Relaxed structures from a DFT study of Cl substituting for Si at the coincidence interface of Pnma NiSi(010) with two sheets of graphene

They can include metastable forms and reference structures, such as a clean host or a free molecule. Learned potentials proposed many of the starting structures, and made any amorphous part.

A periodic cell (C84ClNi65Si64), relaxed in r2SCAN+rVV10 with the first 58 atoms held:
214
Lattice="5.0979 5.5565 0 -10.1958 11.1131 0 0.3987 -1.5391 21.9629" pbc="T T T"
C 0.135 -0.316 16.065
C -0.919 0.656 16.063
C 1.834 1.535 16.065
C -0.594 2.065 16.065
C 0.781 2.507 16.068
C -3.021 2.595 16.069
C -1.647 3.036 16.068
C 3.533 3.387 16.069
C 1.106 3.917 16.067
C -1.322 4.446 16.077
C 2.48 4.359 16.07
C 0.053 4.889 16.073
C -3.749 4.976 16.093
C -2.375 5.417 16.093
C 2.805 5.77 16.07
C -4.802 5.947 16.101
C 0.378 6.3 16.075
C 1.752 6.742 16.068
C -2.049 6.828 16.102
C -0.675 7.27 16.094
C -4.477 7.357 16.11
C -3.103 7.799 16.105
C -6.905 7.886 16.104
C -5.531 8.328 16.111
C -0.35 8.68 16.095
C -7.959 8.858 16.09
C 1.024 9.122 16.084
C -2.778 9.209 16.11
C -5.206 9.739 16.106
C -1.403 9.651 16.106
C -3.831 10.181 16.111
C -7.634 10.268 16.077
C -6.26 10.71 16.086
C -1.078 11.061 16.106
C -8.687 11.239 16.065
C -3.506 11.59 16.111
C -2.132 12.033 16.112
C -5.935 12.12 16.08
C -4.56 12.562 16.097
C -6.988 13.09 16.068
C -4.235 13.972 16.084
C -5.289 14.943 16.072
Si -0.189 -0.457 19.531
Si -2.741 3.088 19.543
Si 2.358 3.109 19.535
Si -5.304 5.098 19.546
Si -0.199 5.089 19.543
Si -2.754 8.647 19.548
Si -7.851 8.66 19.534
Si -5.306 10.656 19.54
Ni 0.627 1.664 19.604
Ni -1.927 6.532 19.612
Ni 3.173 6.527 19.611
Ni -4.482 7.213 19.619
Ni 0.625 7.204 19.621
Ni -7.029 12.102 19.615
Ni -1.935 12.096 19.614
Ni -4.481 12.772 19.607
Si -0.611 1.014 0.841
Si -3.163 4.693 0.838
Si 1.934 4.713 0.841
Si -5.725 6.567 0.829
Si -0.616 6.554 0.842
Si -3.176 10.249 0.827
Si -8.276 10.273 0.838
Si -5.729 12.137 0.825
Ni -2.295 2.508 0.87
Ni 0.254 3.206 0.866
Ni -7.408 8.075 0.863
Ni -2.302 8.06 0.858
Ni 0.252 8.747 0.873
Ni -4.858 8.754 0.86
Ni -7.406 13.636 0.87
Ni -4.856 14.325 0.858
Si 1.196 1.943 2.526
Si -1.332 3.782 2.514
Ni -4.769 5.284 2.496
Ni 0.347 5.287 2.518
Ni -2.211 5.963 2.506
Ni 2.899 5.976 2.52
Si -3.904 7.461 2.49
Si 1.209 7.462 2.508
Si -1.36 9.337 2.503
Si -6.466 9.367 2.496
Ni -9.862 10.867 2.516
Ni -4.777 10.863 2.486
Ni -7.321 11.549 2.51
Ni -2.23 11.531 2.488
Si -3.915 13.044 2.497
Si -6.452 14.913 2.513
Si -3.157 4.678 4.148
Si -5.734 6.575 4.131
Ni -7.419 8.089 4.134
Ni -2.325 8.053 4.145
Ni 0.25 8.738 4.136
Ni -4.873 8.75 4.125
Si -3.198 10.242 4.122
Si -5.721 12.152 4.15
Si -0.6 1.01 4.2
Ni -2.284 2.503 4.163
Ni 0.259 3.202 4.199
Si 1.949 4.716 4.198
Si -0.621 6.552 4.17
Si -8.278 10.291 4.181
Ni -7.401 13.652 4.185
Ni -4.856 14.335 4.152
Ni -4.777 5.269 5.749
Ni -2.258 11.53 5.74
Ni 0.339 5.276 5.828
Ni -2.238 5.957 5.785
Si -3.957 7.461 5.832
Si 1.233 7.478 5.809
Si -6.431 9.379 5.779
Si -1.377 9.364 5.758
Ni -4.777 10.881 5.784
Ni -7.306 11.572 5.827
Si -3.915 13.074 5.834
Si 1.218 1.971 5.901
Si -1.356 3.775 5.863
Si 3.793 3.781 5.881
Ni 2.899 5.981 5.87
Ni -9.856 10.884 5.867
Ni -2.322 8.059 7.285
Ni 0.229 8.763 7.345
Si -5.822 6.512 7.355
Si -0.632 6.583 7.432
Ni -7.407 8.124 7.362
Ni -4.942 8.727 7.445
Si -3.208 10.162 7.389
Si 1.916 4.715 7.545
Si -3.239 4.767 7.502
Si -8.223 10.27 7.502
Si -5.671 12.135 7.491
Ni -4.798 14.327 7.528
Si -0.637 1.047 7.56
Ni 2.842 2.549 7.558
Ni -2.322 2.588 7.559
Ni 0.245 3.205 7.581
Ni 0.002 10.638 8.927
Ni 0.427 -0.235 9.043
Ni 0.347 5.37 9.023
Ni 2.842 6.07 9.043
Ni -2.21 6.178 9.008
Ni -4.611 10.878 9.044
Si -1.421 4.027 9.079
Ni -7.233 11.497 9.07
Si 1.245 1.847 9.152
Si 3.717 4.033 9.161
Si 1.084 7.525 9.161
Si -6.4 9.433 9.154
Si -1.186 8.537 9.256
Si -3.472 12.934 9.256
Ni -6.336 7.219 9.448
Si -2.305 10.713 9.608
Ni -5.612 13.188 9.578
Cl -4.131 6.689 10.148
C 0.175 -0.304 12.676
C 0.498 1.107 12.679
C 1.874 1.548 12.682
C -1.93 1.637 12.7
C -0.555 2.079 12.691
C 2.197 2.959 12.677
C 3.572 3.402 12.674
C -0.231 3.489 12.71
C 1.144 3.931 12.69
C 3.897 4.812 12.676
C 1.468 5.341 12.701
C 2.843 5.783 12.684
C -8.968 9.838 12.699
C -7.592 10.279 12.723
C -7.27 11.689 12.698
C -5.894 12.13 12.708
C -5.569 13.542 12.683
C -4.192 13.985 12.718
C -2.982 2.609 12.751
C -2.658 4.019 12.794
C -1.282 4.46 12.765
C -0.958 5.869 12.793
C 0.416 6.312 12.751
C 0.741 7.722 12.777
C -6.864 7.899 12.821
C -0.311 8.694 12.83
C -6.54 9.309 12.785
C -5.165 9.751 12.811
C -2.414 10.632 12.848
C -4.84 11.16 12.772
C -3.467 11.604 12.81
C -3.142 13.013 12.782
C -3.707 4.989 12.872
C -3.382 6.398 12.925
C -2.01 6.84 12.864
C -5.811 6.929 12.889
C -4.436 7.371 12.933
C -1.686 8.25 12.857
C -4.113 8.779 12.878
C -2.739 9.221 12.868
C 0.015 10.103 12.863
C -1.037 11.075 12.875
Si 1.61 0.4 21.141
Si -0.929 2.235 21.141
Si -3.485 5.94 21.138
Si 1.618 5.942 21.147
Si -6.043 7.805 21.141
Si -0.933 7.795 21.143
Ni -9.47 9.329 21.149
Ni -4.38 9.325 21.15
Ni -6.925 9.988 21.149
Si -3.489 11.508 21.139
Si -6.035 13.363 21.142
Ni -4.37 3.76 21.154
Ni 0.73 3.762 21.151
Ni -1.82 4.418 21.154
Ni 3.285 4.429 21.153
Ni -1.827 9.98 21.153

A periodic cell (C84ClNi65Si64), relaxed in r2SCAN+rVV10 with the first 58 atoms held:
214
Lattice="5.0979 5.5565 0 -10.1958 11.1131 0 0.3987 -1.5391 21.9629" pbc="T T T"
C 0.135 -0.316 16.065
C -0.919 0.656 16.063
C 1.834 1.535 16.065
C -0.594 2.065 16.065
C 0.781 2.507 16.068
C -3.021 2.595 16.069
C -1.647 3.036 16.068
C 3.533 3.387 16.069
C 1.106 3.917 16.067
C -1.322 4.446 16.077
C 2.48 4.359 16.07
C 0.053 4.889 16.073
C -3.749 4.976 16.093
C -2.375 5.417 16.093
C 2.805 5.77 16.07
C -4.802 5.947 16.101
C 0.378 6.3 16.075
C 1.752 6.742 16.068
C -2.049 6.828 16.102
C -0.675 7.27 16.094
C -4.477 7.357 16.11
C -3.103 7.799 16.105
C -6.905 7.886 16.104
C -5.531 8.328 16.111
C -0.35 8.68 16.095
C -7.959 8.858 16.09
C 1.024 9.122 16.084
C -2.778 9.209 16.11
C -5.206 9.739 16.106
C -1.403 9.651 16.106
C -3.831 10.181 16.111
C -7.634 10.268 16.077
C -6.26 10.71 16.086
C -1.078 11.061 16.106
C -8.687 11.239 16.065
C -3.506 11.59 16.111
C -2.132 12.033 16.112
C -5.935 12.12 16.08
C -4.56 12.562 16.097
C -6.988 13.09 16.068
C -4.235 13.972 16.084
C -5.289 14.943 16.072
Si -0.189 -0.457 19.531
Si -2.741 3.088 19.543
Si 2.358 3.109 19.535
Si -5.304 5.098 19.546
Si -0.199 5.089 19.543
Si -2.754 8.647 19.548
Si -7.851 8.66 19.534
Si -5.306 10.656 19.54
Ni 0.627 1.664 19.604
Ni -1.927 6.532 19.612
Ni 3.173 6.527 19.611
Ni -4.482 7.213 19.619
Ni 0.625 7.204 19.621
Ni -7.029 12.102 19.615
Ni -1.935 12.096 19.614
Ni -4.481 12.772 19.607
Si -0.614 1.014 0.846
Si -3.166 4.691 0.829
Si 1.928 4.713 0.844
Si -5.724 6.565 0.822
Si -0.615 6.555 0.839
Ni -4.854 8.754 0.847
Si -3.171 10.249 0.822
Si -8.277 10.275 0.842
Si -5.73 12.135 0.828
Ni -2.3 2.508 0.868
Ni 0.251 3.206 0.88
Ni -7.406 8.074 0.865
Ni -2.302 8.059 0.853
Ni 0.249 8.748 0.856
Ni -7.405 13.637 0.871
Ni -4.855 14.323 0.866
Si 1.2 1.937 2.528
Si -1.353 3.79 2.515
Ni -4.767 5.28 2.485
Ni 0.334 5.294 2.526
Ni -2.219 5.967 2.497
Ni 2.886 5.983 2.517
Si -3.911 7.459 2.48
Si 1.196 7.476 2.508
Si -1.357 9.337 2.493
Si -6.447 9.364 2.485
Ni -9.864 10.866 2.523
Ni -4.765 10.856 2.482
Ni -7.313 11.545 2.513
Ni -2.221 11.523 2.486
Si -3.909 13.035 2.497
Si -6.456 14.917 2.515
Si -5.717 6.546 4.14
Ni -7.393 8.068 4.106
Ni -2.329 8.052 4.133
Ni -4.858 8.738 4.131
Ni 0.234 8.749 4.147
Si -3.186 10.234 4.127
Ni -4.852 14.324 4.149
Si -0.626 1.025 4.182
Ni -2.309 2.522 4.169
Ni 0.243 3.21 4.179
Si -3.176 4.697 4.161
Si 1.939 4.717 4.189
Si -0.64 6.566 4.165
Si -8.263 10.262 4.162
Si -5.706 12.14 4.154
Ni -7.396 13.653 4.184
Ni -2.237 11.502 5.743
Si 1.213 1.95 5.848
Ni -4.783 5.259 5.804
Ni 0.317 5.291 5.799
Ni -2.246 5.958 5.819
Si -3.938 7.462 5.826
Si 1.197 7.505 5.828
Si -1.385 9.306 5.811
Si -6.422 9.368 5.769
Ni -9.86 10.879 5.807
Ni -4.755 10.862 5.816
Ni -7.292 11.546 5.783
Si -3.865 13.049 5.789
Si -1.373 3.778 5.874
Si 3.763 3.809 5.878
Ni 2.868 6.007 5.853
Si -5.871 6.479 7.396
Si -0.626 6.573 7.445
Ni -7.387 8.137 7.361
Ni 0.213 8.765 7.439
Si -3.175 10.202 7.438
Ni -4.774 14.335 7.357
Si -0.631 1.052 7.473
Ni 2.778 2.514 7.453
Ni 0.239 3.188 7.536
Si 1.915 4.678 7.476
Ni -2.37 8.04 7.455
Ni -4.875 8.695 7.525
Si -8.228 10.289 7.466
Si -5.673 12.196 7.451
Ni -2.339 2.571 7.572
Si -3.235 4.788 7.594
Ni 0.352 -0.255 8.963
Ni -5.061 5.19 9.013
Ni 0.358 5.304 8.991
Ni 2.873 6.006 8.977
Ni -7.218 11.538 9.003
Si 1.244 1.8 9.05
Si -1.407 3.952 9.136
Ni -2.122 6.152 9.108
Si -4.03 7.261 9.136
Ni -4.607 10.984 9.053
Si 1.112 7.428 9.174
Si -6.406 9.497 9.172
Si -3.49 13.029 9.242
Si -1.108 8.541 9.392
Ni -5.639 13.384 9.44
Ni -6.299 7.308 9.489
Si -2.238 10.803 9.582
Cl 3.844 4.291 10.075
C -2.635 4.002 12.745
C -3.688 4.974 12.746
C 0.195 -0.317 12.845
C 0.52 1.091 12.808
C 1.895 1.534 12.805
C -1.907 1.621 12.786
C -0.532 2.063 12.786
C -2.96 2.592 12.759
C 2.22 2.944 12.825
C -0.208 3.473 12.769
C 1.167 3.915 12.793
C -1.26 4.444 12.752
C 1.492 5.325 12.792
C 2.866 5.768 12.83
C -0.936 5.854 12.75
C 0.439 6.296 12.762
C -3.364 6.383 12.751
C -1.989 6.825 12.751
C -5.791 6.913 12.77
C -4.416 7.355 12.762
C 0.763 7.706 12.759
C -6.844 7.885 12.777
C -1.665 8.235 12.762
C -0.29 8.678 12.76
C -4.092 8.765 12.765
C -2.718 9.206 12.772
C -6.52 9.295 12.774
C -5.145 9.737 12.767
C -8.948 9.825 12.812
C 0.035 10.088 12.757
C -7.573 10.266 12.787
C -2.393 10.617 12.777
C -4.821 11.147 12.777
C -1.017 11.06 12.774
C -3.447 11.59 12.787
C -7.249 11.676 12.793
C -5.874 12.118 12.793
C -3.122 12.999 12.791
C -5.551 13.529 12.828
C -4.175 13.971 12.81
C 3.593 3.386 12.874
C 3.918 4.798 12.883
Si 1.608 0.404 21.146
Si -0.926 2.231 21.143
Ni -4.37 3.759 21.145
Si -3.484 5.936 21.132
Si 1.618 5.937 21.142
Si -6.045 7.807 21.14
Si -0.936 7.798 21.138
Ni -4.381 9.327 21.149
Ni -6.927 9.989 21.149
Ni -1.828 9.983 21.149
Si -3.491 11.51 21.141
Si -6.033 13.361 21.145
Ni 0.731 3.759 21.152
Ni -1.818 4.417 21.152
Ni 3.286 4.427 21.155
Ni -9.47 9.331 21.152

A periodic cell (C84ClNi65Si64), relaxed in r2SCAN+rVV10 with the first 58 atoms held:
214
Lattice="5.0979 5.5565 0 -10.1958 11.1131 0 0.3987 -1.5391 21.9629" pbc="T T T"
C 0.135 -0.316 16.065
C -0.919 0.656 16.063
C 1.834 1.535 16.065
C -0.594 2.065 16.065
C 0.781 2.507 16.068
C -3.021 2.595 16.069
C -1.647 3.036 16.068
C 3.533 3.387 16.069
C 1.106 3.917 16.067
C -1.322 4.446 16.077
C 2.48 4.359 16.07
C 0.053 4.889 16.073
C -3.749 4.976 16.093
C -2.375 5.417 16.093
C 2.805 5.77 16.07
C -4.802 5.947 16.101
C 0.378 6.3 16.075
C 1.752 6.742 16.068
C -2.049 6.828 16.102
C -0.675 7.27 16.094
C -4.477 7.357 16.11
C -3.103 7.799 16.105
C -6.905 7.886 16.104
C -5.531 8.328 16.111
C -0.35 8.68 16.095
C -7.959 8.858 16.09
C 1.024 9.122 16.084
C -2.778 9.209 16.11
C -5.206 9.739 16.106
C -1.403 9.651 16.106
C -3.831 10.181 16.111
C -7.634 10.268 16.077
C -6.26 10.71 16.086
C -1.078 11.061 16.106
C -8.687 11.239 16.065
C -3.506 11.59 16.111
C -2.132 12.033 16.112
C -5.935 12.12 16.08
C -4.56 12.562 16.097
C -6.988 13.09 16.068
C -4.235 13.972 16.084
C -5.289 14.943 16.072
Si -0.189 -0.457 19.531
Si -2.741 3.088 19.543
Si 2.358 3.109 19.535
Si -5.304 5.098 19.546
Si -0.199 5.089 19.543
Si -2.754 8.647 19.548
Si -7.851 8.66 19.534
Si -5.306 10.656 19.54
Ni 0.627 1.664 19.604
Ni -1.927 6.532 19.612
Ni 3.173 6.527 19.611
Ni -4.482 7.213 19.619
Ni 0.625 7.204 19.621
Ni -7.029 12.102 19.615
Ni -1.935 12.096 19.614
Ni -4.481 12.772 19.607
Si -3.169 4.689 0.841
Si -0.616 6.55 0.85
Si -5.727 6.561 0.838
Si -3.179 10.252 0.841
Si -0.614 1.01 0.853
Ni -2.3 2.504 0.879
Ni 0.251 3.2 0.886
Si 1.93 4.707 0.852
Ni -7.407 8.075 0.879
Ni -2.303 8.058 0.865
Ni 0.248 8.742 0.872
Ni -4.858 8.752 0.872
Si -8.269 10.278 0.859
Si -5.727 12.127 0.852
Ni -7.403 13.629 0.886
Ni -4.851 14.32 0.888
Si 1.204 1.935 2.548
Si -1.347 3.779 2.531
Ni -4.771 5.276 2.505
Ni 0.338 5.284 2.538
Ni -2.217 5.959 2.51
Ni 2.889 5.971 2.53
Si -3.906 7.451 2.497
Si 1.197 7.466 2.52
Si -1.361 9.333 2.511
Si -6.452 9.357 2.523
Ni -9.868 10.86 2.528
Ni -4.765 10.858 2.522
Ni -2.222 11.524 2.509
Si -3.906 13.037 2.531
Si -6.456 14.898 2.54
Ni -7.309 11.543 2.55
Ni -4.857 8.719 4.141
Si -0.62 1.001 4.208
Ni -2.306 2.506 4.179
Ni 0.246 3.193 4.211
Si -3.175 4.694 4.174
Si 1.949 4.7 4.206
Si -5.723 6.549 4.167
Si -0.634 6.557 4.176
Ni -7.397 8.082 4.182
Ni -2.325 8.053 4.161
Ni 0.236 8.741 4.163
Si -3.19 10.236 4.158
Si -8.281 10.258 4.182
Si -5.696 12.126 4.231
Ni -7.389 13.638 4.229
Ni -4.855 14.324 4.181
Ni -4.78 5.264 5.818
Ni 0.33 5.28 5.809
Ni -2.241 5.964 5.833
Si 1.207 7.486 5.84
Si -1.368 9.304 5.829
Si -6.398 9.38 5.846
Ni -4.695 10.83 5.804
Ni -7.345 11.518 5.766
Ni -2.24 11.506 5.799
Si 1.206 1.938 5.886
Si -1.395 3.788 5.867
Si 3.778 3.783 5.918
Ni 2.882 5.983 5.88
Si -3.934 7.479 5.862
Ni -9.871 10.855 5.876
Si -3.867 13.088 5.85
Si -5.829 6.507 7.411
Ni -7.414 8.124 7.428
Ni 0.223 8.75 7.45
Ni 0.21 3.217 7.478
Si 1.911 4.717 7.546
Si -0.597 6.541 7.464
Ni -2.327 8.018 7.48
Si -3.132 10.173 7.461
Si -8.264 10.285 7.542
Si -0.649 1.052 7.55
Ni -2.356 2.583 7.571
Ni 2.782 2.604 7.602
Si -3.215 4.775 7.601
Ni -4.864 8.716 7.608
Ni -4.767 14.302 7.651
Cl -5.722 12.226 7.945
Ni -5.001 5.193 9.029
Ni 0.36 -0.18 9.128
Ni 0.366 5.279 9.059
Ni 2.862 6.049 9.07
Ni -2.077 6.095 9.123
Ni -7.418 11.558 9.135
Si 1.071 1.965 9.183
Si -1.373 3.882 9.165
Si 3.705 3.972 9.238
Si -3.935 7.249 9.153
Si 1.078 7.432 9.215
Si -6.399 9.525 9.249
Ni -4.347 10.876 9.195
Si -1.084 8.558 9.419
Si -3.381 13.087 9.448
Ni -6.171 7.333 9.494
Si -2.135 10.842 9.639
Ni -4.752 14.435 10.579
C -8.965 9.849 12.613
C -7.268 11.692 12.644
C -5.895 12.128 12.641
C -5.576 13.543 12.598
C -4.189 13.984 12.6
C 0.171 -0.292 12.657
C 0.498 1.113 12.677
C -1.929 1.64 12.707
C 1.872 1.553 12.657
C -0.556 2.083 12.7
C -2.982 2.61 12.732
C 2.194 2.962 12.672
C 3.564 3.408 12.654
C -0.231 3.492 12.712
C 1.142 3.934 12.699
C -2.657 4.019 12.743
C -1.283 4.462 12.735
C 3.892 4.82 12.69
C 1.467 5.342 12.709
C 2.843 5.787 12.704
C -0.958 5.87 12.746
C 0.416 6.313 12.735
C 0.742 7.723 12.75
C -6.861 7.897 12.739
C -6.538 9.311 12.706
C -5.164 9.753 12.727
C -7.587 10.284 12.655
C -4.84 11.162 12.696
C -3.462 11.605 12.741
C -3.129 13.005 12.708
C -3.708 4.99 12.763
C -3.383 6.399 12.772
C -2.01 6.841 12.767
C -5.808 6.927 12.777
C -4.435 7.371 12.777
C -1.685 8.25 12.78
C -0.31 8.694 12.774
C -4.11 8.78 12.767
C -2.737 9.221 12.783
C 0.016 10.103 12.778
C -2.41 10.631 12.777
C -1.035 11.075 12.79
Si -0.927 2.229 21.149
Si -3.485 5.941 21.143
Si 1.618 5.938 21.147
Si -6.043 7.803 21.149
Si -0.936 7.794 21.147
Si 1.612 0.402 21.151
Ni -4.373 3.76 21.153
Ni 0.73 3.759 21.156
Ni -1.82 4.415 21.16
Ni 3.286 4.423 21.161
Ni -9.469 9.329 21.162
Ni -4.381 9.328 21.159
Ni -6.924 9.985 21.155
Ni -1.831 9.981 21.16
Si -3.493 11.514 21.152
Si -6.03 13.353 21.155

A periodic cell (C84Ni65Si65), relaxed in r2SCAN+rVV10 with the first 58 atoms held:
214
Lattice="5.0979 5.5565 0 -10.1958 11.1131 0 0.3987 -1.5391 21.9629" pbc="T T T"
C 0.135 -0.316 16.065
C -0.919 0.656 16.063
C 1.834 1.535 16.065
C -0.594 2.065 16.065
C 0.781 2.507 16.068
C -3.021 2.595 16.069
C -1.647 3.036 16.068
C 3.533 3.387 16.069
C 1.106 3.917 16.067
C -1.322 4.446 16.077
C 2.48 4.359 16.07
C 0.053 4.889 16.073
C -3.749 4.976 16.093
C -2.375 5.417 16.093
C 2.805 5.77 16.07
C -4.802 5.947 16.101
C 0.378 6.3 16.075
C 1.752 6.742 16.068
C -2.049 6.828 16.102
C -0.675 7.27 16.094
C -4.477 7.357 16.11
C -3.103 7.799 16.105
C -6.905 7.886 16.104
C -5.531 8.328 16.111
C -0.35 8.68 16.095
C -7.959 8.858 16.09
C 1.024 9.122 16.084
C -2.778 9.209 16.11
C -5.206 9.739 16.106
C -1.403 9.651 16.106
C -3.831 10.181 16.111
C -7.634 10.268 16.077
C -6.26 10.71 16.086
C -1.078 11.061 16.106
C -8.687 11.239 16.065
C -3.506 11.59 16.111
C -2.132 12.033 16.112
C -5.935 12.12 16.08
C -4.56 12.562 16.097
C -6.988 13.09 16.068
C -4.235 13.972 16.084
C -5.289 14.943 16.072
Si -0.189 -0.457 19.531
Si -2.741 3.088 19.543
Si 2.358 3.109 19.535
Si -5.304 5.098 19.546
Si -0.199 5.089 19.543
Si -2.754 8.647 19.548
Si -7.851 8.66 19.534
Si -5.306 10.656 19.54
Ni 0.627 1.664 19.604
Ni -1.927 6.532 19.612
Ni 3.173 6.527 19.611
Ni -4.482 7.213 19.619
Ni 0.625 7.204 19.621
Ni -7.029 12.102 19.615
Ni -1.935 12.096 19.614
Ni -4.481 12.772 19.607
Si -5.727 6.562 0.843
Si -3.177 10.253 0.841
Si -5.729 12.134 0.842
Si -0.615 1.011 0.862
Ni -2.302 2.508 0.885
Ni 0.247 3.206 0.89
Si -3.169 4.693 0.851
Si 1.924 4.717 0.859
Si -0.619 6.549 0.86
Ni -7.407 8.076 0.882
Ni -2.304 8.059 0.875
Ni 0.248 8.745 0.88
Ni -4.857 8.754 0.872
Si -8.278 10.279 0.855
Ni -7.406 13.638 0.888
Ni -4.855 14.325 0.882
Si -1.349 3.777 2.545
Ni -4.773 5.281 2.518
Ni -2.222 5.96 2.528
Ni 2.885 5.981 2.54
Si -3.914 7.462 2.511
Si 1.195 7.474 2.537
Si -1.359 9.333 2.521
Si -6.456 9.369 2.511
Ni -9.864 10.871 2.549
Ni -4.771 10.862 2.513
Ni -2.226 11.525 2.513
Ni -7.318 11.552 2.529
Si -3.91 13.043 2.521
Si -6.455 14.918 2.536
Si 1.192 1.948 2.552
Ni 0.333 5.29 2.553
Ni -7.403 8.088 4.148
Si -0.624 1.019 4.221
Ni -2.308 2.512 4.21
Ni 0.245 3.207 4.231
Si -3.181 4.69 4.193
Si 1.939 4.725 4.228
Si -0.638 6.55 4.205
Si -5.734 6.553 4.17
Ni -2.33 8.048 4.164
Ni -4.872 8.741 4.169
Ni 0.232 8.737 4.187
Si -3.196 10.233 4.156
Si -8.257 10.292 4.207
Si -5.715 12.144 4.184
Ni -7.399 13.653 4.204
Ni -4.847 14.334 4.18
Ni -4.8 5.262 5.83
Si -1.393 9.307 5.839
Si -6.44 9.379 5.829
Ni -4.768 10.876 5.849
Ni -2.26 11.514 5.774
Si -3.884 13.073 5.837
Si 1.214 1.946 5.903
Si -1.386 3.775 5.914
Si 3.774 3.793 5.887
Ni 0.32 5.28 5.854
Ni -2.256 5.952 5.854
Ni 2.884 5.986 5.918
Si -3.951 7.455 5.854
Si 1.211 7.49 5.875
Ni -9.856 10.878 5.857
Ni -7.282 11.577 5.86
Si -5.908 6.498 7.426
Ni -7.43 8.178 7.44
Si -3.188 10.187 7.439
Si -0.633 6.574 7.479
Ni -2.379 8.032 7.474
Ni 0.212 8.767 7.464
Si -8.249 10.333 7.54
Ni -4.795 14.34 7.495
Si -0.632 1.008 7.597
Ni 2.867 2.53 7.572
Ni -2.335 2.57 7.628
Ni 0.237 3.181 7.554
Si 1.926 4.67 7.566
Si -3.261 4.8 7.64
Ni -4.891 8.681 7.558
Si -5.596 12.177 7.585
Ni -5.13 5.181 9.046
Ni 0.354 5.303 9.039
Ni 0.414 -0.276 9.135
Si 1.22 1.845 9.128
Si -1.403 3.969 9.142
Ni 2.88 5.95 9.078
Ni -2.132 6.173 9.146
Ni -4.564 10.89 9.099
Ni -7.204 11.576 9.062
Si 3.791 3.833 9.212
Si -4.074 7.231 9.16
Si 1.111 7.417 9.204
Si -6.417 9.512 9.2
Si -3.738 13.095 9.312
Si -1.103 8.524 9.409
Ni -6.366 7.312 9.519
Si -2.29 10.829 9.6
Ni -4.859 14.436 10.79
C 0.817 0.798 12.644
C 2.506 2.64 12.642
C 4.211 4.5 12.641
C 3.156 5.472 12.649
C -8.643 9.526 12.638
C -9.703 10.502 12.633
C -8.007 12.347 12.644
C -5.256 13.218 12.642
C -6.313 14.197 12.634
C -1.614 1.321 12.658
C -0.238 1.765 12.653
C -2.667 2.292 12.689
C 0.086 3.173 12.665
C 1.458 3.614 12.652
C -2.34 3.701 12.701
C -0.967 4.145 12.691
C -3.393 4.672 12.726
C 1.785 5.025 12.66
C -0.641 5.552 12.707
C 0.732 5.995 12.692
C -3.066 6.081 12.735
C -1.693 6.523 12.73
C -5.491 6.608 12.745
C -4.119 7.052 12.745
C 1.058 7.405 12.71
C -6.546 7.579 12.713
C -1.368 7.933 12.75
C 0.006 8.376 12.742
C -3.793 8.461 12.741
C -6.22 8.993 12.696
C -4.847 9.434 12.717
C 0.332 9.785 12.743
C -7.268 9.966 12.662
C -4.525 10.842 12.705
C -3.147 11.287 12.735
C -6.95 11.372 12.653
C -5.58 11.806 12.667
C -2.815 12.688 12.71
C -3.872 13.664 12.652
C -2.421 8.903 12.759
C -2.094 10.313 12.759
C -0.72 10.757 12.759
Si -3.485 5.942 21.145
Si -6.043 7.802 21.15
Si -3.49 11.514 21.15
Si 1.608 0.407 21.154
Si -0.929 2.229 21.151
Ni -4.372 3.761 21.158
Ni 0.728 3.762 21.159
Ni -1.821 4.416 21.165
Ni 3.283 4.427 21.164
Si 1.616 5.942 21.152
Si -0.935 7.792 21.151
Ni -9.471 9.332 21.16
Ni -4.381 9.328 21.156
Ni -6.928 9.988 21.157
Ni -1.829 9.98 21.159
Si -6.034 13.359 21.153
